Relaxed crystal structures

Nd5SnTe5 (C2/m), relaxed in r2SCAN+rVV10:
{"group": "C2/m", "cell": {"a": 14.16, "b": 6.331, "c": 8.935, "beta": 108.43}, "sites": [["Nd", "2a", 0, 0, 0], ["Nd", "4i", 0.3376, 0, 0.1688], ["Nd", "4i", 0.337, 0, 0.669], ["Sn", "2b", 0, 0.5, 0], ["Te", "2d", 0, 0.5, 0.5], ["Te", "4i", 0.1657, 0, 0.3363], ["Te", "4i", 0.166, 0, 0.8296]]}

Ho5BiTe5 (C2/m), relaxed in r2SCAN+rVV10:
{"group": "C2/m", "cell": {"a": 13.58, "b": 6.115, "c": 8.594, "beta": 108.28}, "sites": [["Ho", "2a", 0, 0, 0], ["Ho", "4i", 0.3343, 0, 0.1714], ["Ho", "4i", 0.3351, 0, 0.6642], ["Bi", "2b", 0, 0.5, 0], ["Te", "2d", 0, 0.5, 0.5], ["Te", "4i", 0.1624, 0, 0.3377], ["Te", "4i", 0.1659, 0, 0.8294]]}

Y5SiTe5 (C2/m), relaxed in r2SCAN+rVV10:
{"group": "C2/m", "cell": {"a": 13.628, "b": 6.086, "c": 8.569, "beta": 108.67}, "sites": [["Y", "2a", 0, 0, 0], ["Y", "4i", 0.3439, 0, 0.1594], ["Y", "4i", 0.3444, 0, 0.6831], ["Si", "2b", 0, 0.5, 0], ["Te", "2d", 0, 0.5, 0.5], ["Te", "4i", 0.1645, 0, 0.8256], ["Te", "4i", 0.1717, 0, 0.3364]]}

PbHo5Te5 (C2/m), relaxed in r2SCAN+rVV10:
{"group": "C2/m", "cell": {"a": 13.63, "b": 6.114, "c": 8.606, "beta": 108.4}, "sites": [["Pb", "2a", 0, 0, 0], ["Ho", "2b", 0, 0.5, 0], ["Ho", "4i", 0.163, 0, 0.3314], ["Ho", "4i", 0.1631, 0, 0.8315], ["Te", "2c", 0, 0, 0.5], ["Te", "4i", 0.334, 0, 0.1704], ["Te", "4i", 0.3338, 0, 0.6631]]}

Ho5SbTe5 (C2/m), relaxed in r2SCAN+rVV10:
{"group": "C2/m", "cell": {"a": 13.563, "b": 6.088, "c": 8.566, "beta": 108.37}, "sites": [["Ho", "2a", 0, 0, 0], ["Ho", "4i", 0.3363, 0, 0.1683], ["Ho", "4i", 0.3371, 0, 0.6685], ["Sb", "2b", 0, 0.5, 0], ["Te", "2d", 0, 0.5, 0.5], ["Te", "4i", 0.1646, 0, 0.3373], ["Te", "4i", 0.1654, 0, 0.8281]]}

Ho5AsTe5 (C2/m), relaxed in r2SCAN+rVV10:
{"group": "C2/m", "cell": {"a": 13.422, "b": 6.02, "c": 8.47, "beta": 108.66}, "sites": [["Ho", "2a", 0, 0, 0], ["Ho", "4i", 0.342, 0, 0.1592], ["Ho", "4i", 0.3441, 0, 0.6825], ["As", "2b", 0, 0.5, 0], ["Te", "2d", 0, 0.5, 0.5], ["Te", "4i", 0.1692, 0, 0.3373], ["Te", "4i", 0.1631, 0, 0.8232]]}

Ho10AsTe11 (P-1), no spin, relaxed in r2SCAN+rVV10:
{"group": "P-1", "cell": {"a": 7.379, "b": 12.125, "c": 8.504, "alpha": 90.01, "beta": 106.82, "gamma": 65.74}, "sites": [["As", "1a", 0, 0, 0], ["Te", "1c", 0, 0.5, 0], ["Te", "1b", 0, 0, 0.5], ["Te", "1g", 0, 0.5, 0.5], ["Ho", "2i", 0.0052, 0.2315, 0.0039], ["Ho", "2i", 0.6854, 0.0783, 0.16], ["Ho", "2i", 0.6657, 0.5849, 0.1696], ["Ho", "2i", 0.6891, 0.0767, 0.683], ["Ho", "2i", 0.6697, 0.5857, 0.6633], ["Te", "2i", 0.3402, 0.1647, 0.3386], ["Te", "2i", 0.3206, 0.6685, 0.3354], ["Te", "2i", 0.3281, 0.1681, 0.8253], ["Te", "2i", 0.3263, 0.6677, 0.8256]]}

Ho10SbTe11 (P-1), no spin, relaxed in r2SCAN+rVV10:
{"group": "P-1", "cell": {"a": 7.417, "b": 12.189, "c": 8.553, "alpha": 90, "beta": 106.68, "gamma": 65.75}, "sites": [["Sb", "1a", 0, 0, 0], ["Te", "1c", 0, 0.5, 0], ["Te", "1b", 0, 0, 0.5], ["Te", "1g", 0, 0.5, 0.5], ["Ho", "2i", 0.0007, 0.2455, 0.001], ["Ho", "2i", 0.6727, 0.0816, 0.1683], ["Ho", "2i", 0.6689, 0.5829, 0.1711], ["Ho", "2i", 0.6747, 0.0808, 0.6687], ["Ho", "2i", 0.6709, 0.5829, 0.6638], ["Te", "2i", 0.3279, 0.1685, 0.3378], ["Te", "2i", 0.3245, 0.6683, 0.3372], ["Te", "2i", 0.3297, 0.1681, 0.8278], ["Te", "2i", 0.3315, 0.6667, 0.8282]]}

PbHo5Te5 (C2/m), relaxed in r2SCANh:
{"group": "C2/m", "cell": {"a": 13.715, "b": 6.132, "c": 8.654, "beta": 108.43}, "sites": [["Pb", "2a", 0, 0, 0], ["Ho", "2b", 0, 0.5, 0], ["Ho", "4i", 0.1627, 0, 0.3307], ["Ho", "4i", 0.1615, 0, 0.831], ["Te", "2c", 0, 0, 0.5], ["Te", "4i", 0.3326, 0, 0.1677], ["Te", "4i", 0.332, 0, 0.6643]]}
